Relaxed point defects in SnO10H22Cl6 (P21/c)

Each is one defect in a periodic cell, named by the atoms that it adds and removes. Nearby atoms may have rearranged, and its site needn't be the most stable one. Unless it was free, the lattice is the bulk crystal's, which may come from another functional.

Cl in place of one Sn atom (Cl25H88O40Sn3, charge -3), relaxed in r2SCAN+rVV10:
156
Lattice="8.9122 -7.047 -0.0066 8.9122 7.047 -0.0066 0.5757 0 13.6509" pbc="T T T"
Sn 8.913 0.001 -0.004
Cl 14.642 0.958 0.029
Cl 6.639 0.833 0.295
H 7.132 4.184 0.816
H 6.862 -2.843 0.916
Cl 9.875 2.098 0.874
Cl 10.099 -4.099 1.082
H 3.464 0.288 1.348
H 4.992 -3.749 1.418
O 12.927 3.028 1.393
H 12.063 0.146 1.489
O 4.389 3.104 1.451
H 5.373 3.401 1.519
O 6.368 -3.03 1.739
H 4.192 2.124 1.739
H 12.814 2.063 1.674
O 6.68 4.089 1.704
H 2.563 -1.706 1.891
H 12.72 -3.312 2.009
H 11.092 -2.544 2.041
H 12.386 3.704 1.987
O 3.767 0.794 2.178
Cl 8.961 6.462 2.206
H 6.985 -3.563 2.311
Cl 8.834 -0.8 2.287
O 12.462 0.615 2.252
H 7.262 3.553 2.287
H 8.759 -4.595 2.521
H 15.057 -1.483 2.539
H 13.29 0.112 2.452
H 4.5 0.233 2.529
O 11.806 -2.307 2.692
H 5.941 -1.613 2.67
O 11.765 4.804 2.664
H 8.722 2.026 2.816
O 14.549 -0.916 3.174
H 10.995 4.602 3.235
O 8.139 -4.373 3.27
O 5.54 -0.975 3.316
H 2.519 0.901 3.377
H 11.405 -2.612 3.53
H 11.44 0.743 3.527
O 8.148 2.495 3.452
H 7.832 -5.208 3.682
H 4.807 -1.467 3.727
H 13.96 -1.523 3.653
H 7.705 1.793 3.985
H 9.228 -3.556 4.193
H 15.56 -0.073 4.189
O 2.067 1.055 4.248
H 9.203 3.494 4.244
O 10.903 0.97 4.34
H 6.565 -0.184 4.355
Cl 13.678 2.746 4.524
Cl 4.844 2.669 4.563
O 9.912 4.102 4.599
O 9.925 -3.033 4.694
O 16.142 0.474 4.789
H 2.75 1.419 4.833
H 1.251 0.083 4.851
O 7.168 0.362 4.939
H 10.119 -0.033 4.96
H 11.513 1.415 4.951
H 9.593 -1.667 5.135
H 9.586 5.538 5.052
H 17.446 -0.203 5.155
H 8.511 -0.362 5.286
H 10.384 3.62 5.304
H 10.262 -3.593 5.417
O 9.481 6.501 5.363
O 9.457 -0.691 5.458
H 15.596 0.741 5.552
H 6.647 0.614 5.725
Cl 12.674 -1.439 5.956
Cl 3.804 -1.374 6.082
Cl 6.993 4.483 6.513
Cl 7.033 -2.643 6.551
Sn 4.746 -3.523 6.818
Sn 4.743 3.521 6.82
Cl 11.401 -4.48 7.12
Cl 11.366 2.648 7.084
Cl 14.593 1.375 7.546
Cl 5.719 1.439 7.674
H 11.756 -0.611 7.913
H 2.806 -0.741 8.086
O 8.944 0.69 8.177
H 8.139 3.594 8.219
O 8.921 -6.501 8.275
H 8.019 -3.621 8.333
H 9.89 0.361 8.35
H 0.956 0.203 8.483
H 8.809 1.666 8.498
H 8.816 -5.538 8.586
H 6.895 -1.418 8.685
O 11.235 -0.359 8.698
H 8.283 0.032 8.677
H 15.654 -1.42 8.803
O 2.26 -0.474 8.849
H 17.151 -0.083 8.788
O 8.477 3.033 8.94
O 8.492 -4.102 9.038
Cl 4.725 -2.743 9.107
Cl 13.553 -2.672 9.07
O 7.502 -0.971 9.298
H 11.837 0.186 9.282
H 9.202 -3.494 9.391
O 16.335 -1.056 9.39
H 2.842 0.073 9.449
H 9.174 3.555 9.442
H 10.7 -1.792 9.651
H 13.598 1.466 9.909
H 4.444 1.519 9.985
H 10.569 5.207 9.954
H 6.961 -0.744 10.109
H 6.999 2.61 10.106
O 10.257 -2.494 10.182
H 15.882 -0.903 10.26
O 12.864 0.977 10.321
H 7.41 -4.602 10.405
O 10.264 4.371 10.367
O 3.852 0.915 10.464
H 9.68 -2.026 10.818
O 6.596 2.306 10.943
O 6.64 -4.804 10.976
H 12.464 1.616 10.966
H 13.902 -0.232 11.11
H 3.345 1.485 11.098
H 9.641 4.594 11.114
H 5.11 -0.114 11.184
H 11.142 -3.551 11.345
H 11.42 3.565 11.324
Cl 9.445 -6.451 11.436
O 5.938 -0.616 11.384
Cl 9.569 0.804 11.352
O 14.634 -0.793 11.461
H 7.309 2.543 11.595
H 5.683 3.313 11.629
H 6.02 -3.704 11.653
H 15.842 1.705 11.748
O 11.722 -4.087 11.931
H 14.21 -2.124 11.9
O 12.037 3.032 11.896
H 5.59 -2.064 11.963
H 13.03 -3.4 12.117
H 6.338 -0.146 12.147
O 14.014 -3.104 12.187
O 5.478 -3.029 12.246
H 13.412 3.748 12.219
H 14.939 -0.288 12.291
Cl 8.299 4.105 12.552
H 11.543 2.843 12.718
H 11.268 -4.18 12.817
Cl 8.529 -2.098 12.762
Cl 11.763 -0.836 13.343
Cl 3.76 -0.958 13.612
Cl 0.579 -0.004 13.65

Cl in place of one Sn atom (Cl25H88O40Sn3, charge -2, atomic moments summing to 0.8 μB), relaxed in r2SCAN+rVV10:
156
Lattice="8.9122 -7.047 -0.0066 8.9122 7.047 -0.0066 0.5757 0 13.6509" pbc="T T T"
Sn 8.914 -0.001 -0.007
Cl 15.189 0.879 0.241
Cl 6.644 0.861 0.349
Cl 9.922 2.077 0.864
H 7.11 4.126 0.871
Cl 10.045 -4.17 1.022
H 6.925 -2.842 0.999
H 3.31 0.203 1.332
O 13.045 2.897 1.334
H 12.115 0.008 1.434
O 4.361 3.009 1.433
H 5.095 -3.834 1.456
H 5.342 3.303 1.528
H 12.919 1.931 1.632
H 4.171 2.043 1.7
O 6.647 4.013 1.749
O 6.408 -3.059 1.801
H 11.218 5.13 1.815
H 12.42 3.559 1.856
H 12.673 -3.394 1.986
H 11.049 -2.639 1.983
O 3.704 0.643 2.132
O 12.558 0.508 2.153
Cl 8.964 6.408 2.168
Cl 8.868 -0.827 2.274
H 7.234 3.476 2.333
H 7.03 -3.576 2.388
H 13.333 -0.044 2.434
H 4.416 0.043 2.466
O 11.693 4.617 2.5
H 8.78 -4.609 2.567
O 11.787 -2.399 2.607
H 15.022 -1.63 2.595
H 5.943 -1.67 2.727
H 8.767 2.04 2.803
O 14.545 -1.01 3.209
H 11.056 4.398 3.216
O 8.171 -4.373 3.318
O 5.536 -0.996 3.333
H 11.48 0.715 3.432
H 2.541 0.85 3.378
O 8.19 2.502 3.443
H 11.404 -2.648 3.472
H 7.846 -5.201 3.736
H 14.001 -1.575 3.784
H 4.91 -1.496 3.887
H 7.747 1.795 3.971
H 9.261 -3.529 4.234
H 15.565 -0.098 4.164
O 2.068 1.041 4.231
O 10.963 0.978 4.241
H 9.257 3.475 4.243
H 6.602 -0.151 4.319
Cl 13.7 2.761 4.515
Cl 4.843 2.684 4.56
O 9.976 4.078 4.591
O 9.966 -2.994 4.706
H 1.262 0.07 4.841
O 16.149 0.46 4.752
H 2.729 1.435 4.822
H 11.597 1.427 4.824
H 10.158 0.001 4.91
O 7.2 0.393 4.907
H 9.618 5.514 5.037
H 9.634 -1.617 5.126
H 17.457 -0.236 5.131
H 8.553 -0.312 5.257
H 10.424 3.607 5.32
O 9.491 6.477 5.341
H 10.308 -3.529 5.446
O 9.501 -0.635 5.431
H 15.609 0.727 5.519
H 6.675 0.641 5.691
Cl 12.682 -1.434 5.973
Cl 3.778 -1.388 6.091
Cl 6.999 4.489 6.518
Cl 7.016 -2.603 6.566
Sn 4.745 -3.526 6.821
Sn 4.746 3.526 6.82
Cl 11.409 -4.49 7.114
Cl 11.383 2.606 7.071
Cl 14.625 1.385 7.548
Cl 5.72 1.436 7.659
H 11.728 -0.641 7.946
H 2.791 -0.725 8.117
O 8.904 0.638 8.206
H 8.093 3.53 8.191
O 8.909 -6.477 8.296
H 7.976 -3.607 8.317
H 9.852 0.315 8.38
H 0.943 0.237 8.504
H 8.771 1.619 8.511
H 8.782 -5.513 8.599
O 11.203 -0.394 8.73
H 8.247 0.001 8.726
H 6.809 -1.424 8.807
H 15.672 -1.436 8.816
H 17.138 -0.071 8.796
O 2.252 -0.458 8.884
O 8.435 2.994 8.932
O 8.426 -4.078 9.046
Cl 4.703 -2.761 9.116
Cl 13.559 -2.685 9.077
H 11.801 0.149 9.319
H 9.144 -3.474 9.393
O 7.441 -0.977 9.393
O 16.334 -1.041 9.405
H 9.14 3.53 9.402
H 2.836 0.099 9.472
H 10.654 -1.795 9.665
H 13.493 1.494 9.752
H 4.402 1.577 9.851
H 10.557 5.201 9.901
O 10.212 -2.503 10.194
H 6.922 -0.715 10.201
H 6.998 2.648 10.164
H 15.862 -0.85 10.259
O 12.867 0.995 10.306
O 10.232 4.373 10.318
H 7.346 -4.398 10.421
O 3.858 1.011 10.425
H 9.635 -2.04 10.834
H 12.46 1.669 10.911
H 3.381 1.632 11.04
O 6.615 2.399 11.03
O 6.706 -4.617 11.136
H 9.623 4.609 11.069
H 5.07 0.045 11.2
H 13.986 -0.044 11.173
H 11.374 3.577 11.249
H 11.169 -3.476 11.304
Cl 9.535 0.826 11.363
Cl 9.44 -6.408 11.47
O 14.7 -0.644 11.505
O 5.846 -0.508 11.48
H 7.353 2.639 11.653
H 5.73 3.393 11.652
H 7.179 -5.129 11.824
H 5.981 -3.558 11.781
O 11.995 3.059 11.836
O 11.756 -4.014 11.888
H 14.231 -2.044 11.937
H 5.483 -1.93 12.004
H 13.06 -3.303 12.109
O 14.042 -3.01 12.205
H 6.289 -0.008 12.199
H 13.307 3.835 12.181
O 5.357 -2.895 12.303
H 15.093 -0.203 12.306
H 11.478 2.842 12.638
Cl 8.358 4.17 12.615
H 11.293 -4.126 12.767
Cl 8.48 -2.077 12.773
Cl 11.761 -0.863 13.288
Cl 3.214 -0.876 13.395
Cl 0.577 -0.001 13.649

H in place of one O atom (Cl24H89O39Sn4, charge +1), loosely relaxed in r2SCAN+rVV10:
156
Lattice="8.9122 -7.047 -0.0066 8.9122 7.047 -0.0066 0.5757 0 13.6509" pbc="T T T"
Cl 15.584 1.023 0.144
Cl 6.684 0.923 0.27
Cl 9.902 2.171 0.714
Cl 9.918 -4.913 0.76
H 6.992 4.172 1.091
H 7.013 -2.795 1.202
H 12.226 0.104 1.341
H 3.354 0.018 1.376
O 4.176 2.917 1.377
O 13.128 2.97 1.441
H 5.131 3.241 1.533
H 5.167 -3.759 1.653
H 4.053 1.951 1.682
H 12.984 1.988 1.707
H 12.442 -3.49 1.897
H 12.45 3.599 1.947
O 6.467 3.947 1.88
O 6.494 -3.057 1.987
H 11.039 -2.028 2.005
H 10.977 4.989 2.02
O 3.72 0.514 2.134
O 12.628 0.568 2.104
Cl 8.842 6.236 2.182
Cl 8.934 -0.769 2.256
H 7.1 -3.62 2.55
H 4.449 -0.035 2.533
H 13.352 -0.015 2.465
H 7.062 3.409 2.473
O 11.669 -2.489 2.586
O 11.632 4.572 2.606
H 8.752 -4.976 2.839
H 14.857 -1.693 2.778
H 8.725 2.072 2.825
H 5.967 -1.671 2.922
O 14.44 -0.98 3.326
H 11.149 -2.749 3.385
H 2.539 0.734 3.414
H 11.462 0.777 3.419
H 11.126 4.293 3.409
O 8.158 -4.523 3.466
O 5.545 -0.952 3.457
O 8.147 2.545 3.453
H 13.832 -1.44 3.935
H 7.74 -5.24 4.01
H 7.741 1.84 4.02
H 4.953 -1.402 4.087
O 2.025 0.993 4.218
O 10.973 1.037 4.237
H 9.259 -3.566 4.319
H 15.516 -0.119 4.308
H 9.257 3.461 4.316
H 6.634 -0.073 4.406
Cl 4.739 2.689 4.579
Cl 13.711 2.74 4.636
O 9.987 -2.993 4.685
O 9.984 4.027 4.701
H 2.665 1.447 4.793
H 11.638 1.46 4.807
H 1.24 0.014 4.9
H 10.184 0.038 4.925
O 16.118 0.419 4.895
O 7.255 0.462 4.975
H 9.648 -1.562 5.134
H 9.625 5.454 5.132
H 17.454 -0.298 5.243
H 8.578 -0.256 5.299
H 10.385 -3.472 5.44
O 9.532 -0.596 5.445
H 10.379 3.536 5.448
O 9.494 6.426 5.418
H 15.596 0.656 5.684
H 6.753 0.716 5.773
Cl 12.672 -1.397 6.029
Cl 3.779 -1.418 6.201
Cl 6.991 4.459 6.513
Cl 7.028 -2.629 6.685
Sn 13.625 -3.507 6.836
Sn 13.648 3.496 6.931
Cl 11.354 -4.428 7.191
Cl 11.392 2.567 7.224
Cl 5.693 1.433 7.655
Cl 14.661 1.385 7.694
H 11.628 -0.789 7.9
H 2.822 -0.813 8.08
H 7.94 3.395 8.093
O 8.915 -6.471 8.184
O 8.796 0.491 8.203
H 7.956 -3.492 8.342
H 9.75 0.18 8.337
H 0.942 0.268 8.371
H 8.811 -5.538 8.494
H 8.691 1.457 8.465
H 15.837 -1.489 8.731
O 11.109 -0.547 8.696
H 17.137 -0.104 8.729
H 6.772 -1.451 8.834
H 8.147 -0.144 8.807
O 2.307 -0.522 8.867
O 8.363 2.96 8.866
O 8.419 -3.952 9.093
Cl 13.636 -2.654 9.107
H 9.118 3.519 9.126
Cl 4.691 -2.765 9.25
O 16.437 -1.028 9.348
H 11.707 0.004 9.267
H 2.915 0.092 9.417
H 9.2 -3.332 9.476
O 7.408 -1.067 9.468
H 13.358 1.369 9.523
H 10.599 -1.845 9.586
H 4.514 1.389 9.592
H 10.779 5.473 9.618
H 7.705 -4.129 9.94
H 15.876 -0.754 10.126
O 10.18 -2.553 10.162
O 12.811 0.944 10.213
O 3.912 0.962 10.234
H 7.239 2.74 10.231
O 10.3 4.669 10.188
H 6.856 -0.794 10.274
H 12.387 1.671 10.716
H 3.54 1.691 10.794
H 10.946 4.069 10.75
H 9.641 5.037 10.828
H 9.678 -2.081 10.861
O 6.916 -4.385 10.955
H 13.99 0.043 11.044
O 6.742 2.496 11.045
H 5.096 0.006 11.131
H 11.383 -3.441 11.16
Cl 9.56 -6.152 11.289
H 6.46 -3.587 11.272
Cl 9.542 0.825 11.318
O 5.824 -0.575 11.448
O 14.763 -0.492 11.375
H 7.363 2.005 11.61
O 11.724 3.174 11.648
H 7.389 -4.781 11.715
O 11.997 -3.961 11.731
H 6.007 3.497 11.731
H 14.406 -1.941 11.899
H 13.327 -3.211 12.085
H 15.159 -0.008 12.129
H 12.412 3.727 12.06
O 14.278 -2.886 12.242
H 6.198 -0.158 12.246
H 11.179 2.847 12.4
H 11.49 -4.205 12.532
H 5.368 -2.509 12.528
Cl 8.537 5.004 12.705
H 5.331 -3.153 12.915
Cl 8.557 -2.119 12.85
Cl 2.857 -0.898 13.268
Cl 11.786 -0.881 13.294
Sn 9.518 -6.993 13.58
Sn 9.517 0.025 13.62

H in place of one Sn atom (Cl24H89O40Sn3, charge -3), relaxed in r2SCAN+rVV10:
156
Lattice="8.9122 -7.047 -0.0066 8.9122 7.047 -0.0066 0.5757 0 13.6509" pbc="T T T"
Sn 8.939 -0.084 0.035
Cl 6.678 0.748 0.393
Cl 14.939 0.754 0.426
H 6.85 -2.913 0.904
Cl 9.91 1.993 0.919
H 6.957 4.247 0.874
Cl 9.937 -4.873 1.096
H 4.998 -3.859 1.335
H 3.396 0.15 1.272
O 12.939 2.912 1.286
O 4.207 2.978 1.359
H 9.345 -6.578 1.545
H 12.102 0.101 1.489
H 5.162 3.342 1.467
H 12.842 1.968 1.628
O 6.341 -3.064 1.723
H 2.525 -1.823 1.688
H 4.082 1.988 1.66
O 6.458 4.084 1.73
H 12.486 -3.467 1.895
H 12.376 3.607 1.852
H 11.082 -2.062 2.051
O 3.743 0.64 2.095
Cl 8.924 6.36 2.169
H 6.932 -3.597 2.317
Cl 8.897 -0.957 2.32
O 12.439 0.553 2.291
H 7.044 3.539 2.303
H 4.483 0.081 2.437
H 13.278 0.075 2.522
O 11.738 4.703 2.474
H 8.666 -4.652 2.603
H 5.933 -1.684 2.648
H 14.902 -1.507 2.609
O 11.718 -2.443 2.682
H 8.655 2.136 2.689
H 10.987 4.54 3.078
O 5.556 -1.018 3.285
O 14.472 -0.946 3.304
H 2.548 0.822 3.343
O 8.073 -4.36 3.354
H 11.153 -2.788 3.409
O 8.087 2.553 3.37
H 11.406 0.738 3.534
H 7.723 -5.169 3.792
H 4.876 -1.503 3.783
H 13.904 -1.548 3.814
H 7.694 1.816 3.894
H 9.174 -3.583 4.241
H 15.523 -0.076 4.233
O 2.097 1.013 4.208
H 9.173 3.518 4.174
H 6.595 -0.171 4.269
O 10.87 0.971 4.348
Cl 4.838 2.72 4.522
Cl 13.607 2.748 4.482
O 9.898 4.113 4.516
O 9.912 -3.056 4.684
H 1.245 0.061 4.84
O 7.187 0.394 4.845
O 16.122 0.481 4.811
H 2.785 1.379 4.787
H 10.115 -0.023 4.968
H 11.478 1.428 4.952
H 9.573 5.537 5.01
H 9.584 -1.655 5.145
H 17.446 -0.204 5.157
H 10.362 3.628 5.223
H 8.504 -0.358 5.251
H 10.301 -3.602 5.392
O 9.477 6.491 5.353
O 9.442 -0.688 5.462
H 6.655 0.654 5.622
H 15.597 0.74 5.592
Cl 12.663 -1.427 6.016
Cl 3.736 -1.346 6.011
Cl 6.954 -2.553 6.401
Cl 7.006 4.488 6.522
Sn 4.694 -3.476 6.763
Sn 4.764 3.524 6.807
Cl 11.433 -4.506 7.078
Cl 11.325 2.69 7.058
Cl 14.559 1.436 7.51
Cl 5.755 1.422 7.607
H 8.096 -3.48 8.033
H 11.777 -0.605 7.984
H 2.731 -0.703 8.065
O 8.814 -6.484 8.152
O 8.991 0.739 8.229
H 8.121 3.625 8.321
H 0.843 0.252 8.413
H 9.932 0.398 8.417
H 8.707 -5.519 8.453
H 8.848 1.704 8.568
H 6.896 -1.367 8.656
H 17.081 -0.035 8.729
H 8.312 0.069 8.691
O 8.415 -4.012 8.785
O 2.167 -0.433 8.811
O 11.254 -0.354 8.768
Cl 4.717 -2.687 9.049
H 15.55 -1.4 8.999
O 8.488 3.074 9.036
Cl 13.589 -2.73 9.088
H 9.152 -3.515 9.236
O 7.515 -0.943 9.272
H 2.739 0.109 9.423
H 11.863 0.169 9.366
O 16.309 -0.997 9.453
H 9.173 3.627 9.528
H 10.688 -1.858 9.673
H 4.426 1.48 9.838
H 13.6 1.455 9.865
H 10.536 5.303 9.947
H 7.202 -4.287 10.07
O 10.258 -2.612 10.136
H 6.986 -0.735 10.098
H 7.109 2.691 10.292
H 15.988 -0.781 10.365
O 3.897 0.882 10.392
O 12.91 0.991 10.369
O 10.25 4.486 10.412
H 9.693 -2.212 10.825
O 6.809 -4.681 10.883
H 3.428 1.47 11.04
H 12.499 1.687 10.954
H 5.152 -0.124 11.148
Cl 9.364 -6.01 11.197
O 6.726 2.458 11.161
H 9.687 4.751 11.186
H 7.608 -5.194 11.264
H 11.175 -3.752 11.319
H 14.033 -0.071 11.313
H 11.451 3.635 11.31
O 5.989 -0.6 11.382
Cl 9.601 0.743 11.418
H 6.224 -3.844 11.614
O 14.748 -0.655 11.653
H 5.767 3.431 11.731
H 7.439 2.769 11.787
O 11.821 -4.15 11.943
O 12.042 3.048 11.852
H 5.697 -2.15 11.991
H 14.278 -1.97 12.009
H 6.376 -0.086 12.119
H 13.105 -3.29 12.188
H 13.543 3.705 12.221
O 5.602 -3.106 12.259
O 14.065 -2.971 12.256
H 15.1 -0.195 12.498
H 11.298 -4.481 12.711
H 11.547 2.878 12.675
Cl 8.638 -2.21 12.831
Cl 8.449 4.271 12.765
Cl 11.803 -0.956 13.435
Cl 3.463 -0.969 13.466

Sn in place of one Cl atom (Cl23H88O40Sn5, charge +1), loosely relaxed in r2SCAN+rVV10:
156
Lattice="8.9122 -7.047 -0.0066 8.9122 7.047 -0.0066 0.5757 0 13.6509" pbc="T T T"
Cl 15.54 0.922 0.253
Cl 6.694 0.954 0.33
Cl 9.979 2.07 0.734
Cl 9.833 -4.91 0.826
H 6.849 4.256 0.973
H 7 -2.882 1.162
H 12.277 0 1.192
H 3.283 0.005 1.408
O 4.107 2.885 1.382
O 13.108 2.924 1.366
H 5.06 3.235 1.495
H 5.147 -3.808 1.57
H 12.972 1.939 1.601
H 4.005 1.918 1.698
O 6.368 4.003 1.786
H 12.384 -3.524 1.917
O 6.466 -3.108 1.947
H 12.442 3.545 1.886
H 10.999 -2.057 2.048
O 12.642 0.488 1.957
H 10.992 4.965 1.972
Cl 8.902 -0.888 2.223
O 3.679 0.496 2.156
Cl 8.86 6.202 2.235
H 7.021 3.495 2.347
H 13.359 -0.069 2.372
H 7.058 -3.647 2.544
H 4.417 -0.061 2.528
O 11.64 -2.51 2.625
H 8.775 2.31 2.617
O 11.646 4.544 2.556
H 14.815 -1.692 2.733
H 5.973 -1.693 2.834
H 8.724 -4.957 2.952
H 11.437 0.753 3.17
O 14.41 -0.987 3.303
O 8.163 2.702 3.272
H 11.122 -2.767 3.425
O 5.587 -0.951 3.366
H 2.48 0.788 3.404
H 11.146 4.309 3.375
O 8.106 -4.499 3.552
H 7.8 1.938 3.793
H 13.782 -1.45 3.886
O 10.957 1.071 3.974
H 7.67 -5.216 4.079
H 5.048 -1.367 4.064
H 6.708 0.003 4.184
O 1.952 1.095 4.182
H 9.217 3.601 4.194
H 15.483 -0.145 4.301
H 9.214 -3.521 4.391
H 11.633 1.543 4.493
Cl 4.793 2.671 4.554
Cl 13.664 2.679 4.635
O 9.949 4.109 4.649
O 9.952 -2.949 4.737
H 10.225 0.13 4.748
O 7.315 0.585 4.725
H 2.606 1.48 4.79
H 1.183 0.096 4.878
O 16.061 0.387 4.916
H 9.674 -1.449 5.111
H 9.617 5.527 5.114
H 17.414 -0.262 5.245
H 8.634 -0.141 5.157
O 9.58 -0.464 5.34
H 10.258 3.55 5.39
O 9.469 6.494 5.418
H 10.363 -3.423 5.485
H 6.794 0.879 5.494
H 15.535 0.54 5.724
Cl 12.604 -1.435 6.007
Cl 3.763 -0.97 5.991
Cl 6.997 4.451 6.524
Cl 7.173 -2.126 6.657
Sn 13.639 -3.482 6.777
Cl 11.014 2.261 6.981
Sn 13.346 3.03 7.014
Cl 11.445 -4.519 7.146
Cl 5.903 1.416 7.602
Cl 14.503 0.955 7.713
H 2.523 -0.395 7.762
H 11.694 -0.762 7.996
Sn 5.274 -1.279 8.054
H 8.174 -3.38 8.177
H 8.027 3.375 8.173
O 8.715 -6.404 8.263
O 8.919 0.498 8.322
H 9.673 -6.699 8.421
H 9.887 0.17 8.461
H 8.596 -5.451 8.553
H 8.8 1.491 8.564
O 2.146 -0.345 8.666
O 11.182 -0.546 8.801
H 17.005 -0.038 8.814
H 15.74 -1.528 8.891
H 8.323 -0.072 8.905
O 8.43 2.923 8.942
O 8.41 -3.886 8.986
Cl 13.648 -2.804 9.103
H 2.753 0.214 9.221
H 9.155 3.513 9.287
H 9.247 -3.497 9.374
H 11.779 -0.001 9.389
O 16.368 -1.07 9.477
H 10.576 5.268 9.56
O 7.397 -1.08 9.691
H 4.521 1.558 9.721
H 10.772 -1.92 9.772
H 13.506 1.195 9.767
H 7.82 -1.948 9.869
O 10.237 4.52 10.108
H 7.248 -4.307 10.238
H 7.285 2.694 10.239
O 10.364 -2.656 10.298
H 15.849 -0.836 10.288
O 3.941 0.985 10.253
O 12.832 0.843 10.379
H 6.959 -0.785 10.537
H 9.648 4.925 10.776
H 3.513 1.609 10.9
H 12.44 1.617 10.856
O 6.659 -4.556 10.987
H 9.891 -2.24 11.048
O 6.787 2.405 11.041
H 11.3 3.636 11.077
H 5.05 0.111 11.226
Cl 9.503 -6.157 11.346
H 11.456 -3.565 11.28
H 13.938 -0.104 11.28
Cl 9.553 0.842 11.359
H 7.232 -5.03 11.619
O 14.716 -0.639 11.589
H 7.45 1.972 11.608
O 11.917 3.098 11.648
H 5.886 -3.517 11.687
O 5.748 -0.458 11.653
H 6.042 3.386 11.781
O 12.042 -4.103 11.872
H 14.42 -2.067 12.039
H 5.373 -1.902 11.996
H 13.178 3.824 12.016
H 13.368 -3.378 12.213
O 5.227 -2.893 12.186
O 14.322 -3.039 12.337
H 15.125 -0.156 12.341
H 6.116 0.019 12.429
H 11.407 2.844 12.447
H 11.515 -4.318 12.67
Cl 8.46 -2.106 12.783
Cl 8.556 4.948 12.779
Cl 11.728 -1.035 13.262
Cl 2.844 -0.858 13.305
Sn 9.481 -7.021 13.623
Sn 9.51 -0.018 13.625

Sn in place of one Cl atom (Cl23H88O40Sn5, charge -1), relaxed in r2SCAN+rVV10:
156
Lattice="8.9122 -7.047 -0.0066 8.9122 7.047 -0.0066 0.5757 0 13.6509" pbc="T T T"
Sn 8.881 0.007 -0.005
Sn 0.071 0.04 0.051
Cl 6.586 0.808 0.325
Cl 15.678 1.053 0.417
Cl 10.045 -4.917 0.801
Cl 9.759 2.116 0.877
H 6.833 -2.746 0.975
H 7.139 4.068 1.13
O 4.282 2.824 1.294
O 12.96 2.88 1.254
H 4.984 -3.793 1.409
H 3.402 -0.08 1.363
H 12.191 -0.018 1.364
H 5.234 3.133 1.501
H 4.134 1.866 1.628
H 12.9 1.928 1.617
H 12.541 -3.58 1.785
O 6.305 -3.006 1.755
H 12.325 3.498 1.819
H 11.063 -2.134 1.893
O 6.578 3.819 1.891
H 10.898 4.945 2.01
O 3.759 0.452 2.102
O 12.603 0.482 2.096
Cl 8.904 -0.917 2.237
H 6.908 -3.542 2.329
Cl 8.918 6.263 2.324
O 11.723 -2.564 2.462
H 13.336 -0.076 2.462
H 7.147 3.288 2.517
O 11.58 4.499 2.542
H 8.785 -4.744 2.613
H 4.459 -0.092 2.572
H 14.935 -1.825 2.727
H 5.872 -1.704 2.86
H 8.879 2.045 3.24
O 8.174 -4.359 3.274
H 11.232 -2.809 3.285
O 14.472 -1.137 3.272
H 2.55 0.756 3.274
H 11.432 0.885 3.385
H 11.142 4.311 3.407
O 5.522 -0.997 3.455
O 8.144 2.536 3.651
H 7.82 -5.112 3.781
H 13.862 -1.64 3.84
O 2.031 1.104 4.044
H 4.987 -1.452 4.139
O 10.79 1.174 4.076
H 9.291 -3.409 4.204
H 7.679 1.871 4.216
Cl 13.787 2.624 4.203
H 15.401 -0.173 4.318
H 6.639 -0.149 4.449
Cl 4.81 2.532 4.36
H 9.185 3.727 4.437
O 10.066 -2.934 4.601
H 2.688 1.56 4.603
H 11.307 1.676 4.735
O 9.95 4.283 4.729
H 10.117 0.101 4.844
H 1.278 0.266 4.77
H 15.151 1.291 4.782
O 15.761 0.514 4.949
H 9.702 -1.525 5.096
O 7.227 0.366 5.064
H 9.633 5.689 5.125
H 8.573 -0.289 5.338
H 17.515 -0.067 5.28
H 10.333 -3.473 5.383
O 9.56 -0.565 5.418
O 9.536 6.69 5.38
H 10.326 3.815 5.523
Cl 12.791 -0.691 5.948
H 6.716 0.496 5.889
Cl 3.848 -1.593 6.059
Cl 7.261 4.824 6.519
Cl 7.252 -2.756 6.596
Sn 4.539 3.257 6.795
Sn 13.638 3.218 6.888
Cl 11.016 -4.687 6.956
Cl 10.941 2.583 6.991
Sn 14.848 -0.166 7.296
Cl 5.68 1.141 7.738
H 2.851 -0.832 7.887
H 11.565 -0.461 7.86
H 8.074 -3.761 8.158
O 8.738 0.552 8.218
H 8.002 3.508 8.163
O 8.959 -6.629 8.364
H 1.042 0.104 8.389
H 9.714 0.322 8.374
H 8.561 1.51 8.487
H 8.841 -5.63 8.597
O 2.313 -0.588 8.671
O 11.099 -0.32 8.707
H 6.948 -1.687 8.781
H 8.142 -0.14 8.763
O 8.433 -4.218 8.967
H 17.368 -0.17 9.036
O 8.28 3.006 8.956
Cl 13.852 -1.885 9.167
H 9.188 -3.656 9.275
Cl 4.647 -2.821 9.342
H 2.893 -0.051 9.272
H 11.707 0.226 9.268
H 9.111 3.441 9.292
O 7.487 -1.198 9.432
H 10.679 -1.817 9.541
H 15.995 -1.713 9.536
H 4.55 1.212 9.572
H 10.782 4.952 9.613
H 13.263 1.936 9.821
O 16.671 -1.134 9.948
O 10.313 -2.561 10.081
H 6.881 -0.945 10.169
O 10.275 4.343 10.2
H 7.273 -4.254 10.31
O 3.937 0.891 10.268
O 12.851 1.177 10.286
H 7.185 2.828 10.275
H 9.678 -2.145 10.694
H 16.149 -0.694 10.663
H 9.623 4.909 10.653
H 3.603 1.684 10.753
H 11.425 -3.35 11.047
H 12.342 1.655 10.986
H 5.03 -0.034 11.129
O 6.697 2.635 11.114
O 6.823 -4.499 11.154
H 14.068 0.244 11.171
H 11.33 3.596 11.347
Cl 9.603 -6.122 11.442
Cl 9.436 0.911 11.389
O 5.783 -0.578 11.495
O 12.046 -3.871 11.633
H 7.522 -4.885 11.71
O 14.735 -0.286 11.681
H 7.329 2.154 11.675
H 5.981 3.69 11.797
H 5.976 -3.54 11.852
H 5.432 -1.967 12.015
H 14.368 -1.745 12.034
O 11.926 3.097 11.968
H 13.299 -3.062 12.063
H 6.194 -0.069 12.222
H 13.29 3.789 12.246
O 14.233 -2.722 12.299
H 11.522 -4.141 12.412
O 5.333 -2.916 12.39
H 15.035 0.246 12.444
Cl 8.576 -2.124 12.782
H 11.399 2.893 12.766
Cl 8.543 4.995 12.932
Cl 11.748 -0.815 13.264
Cl 2.871 -0.943 13.357
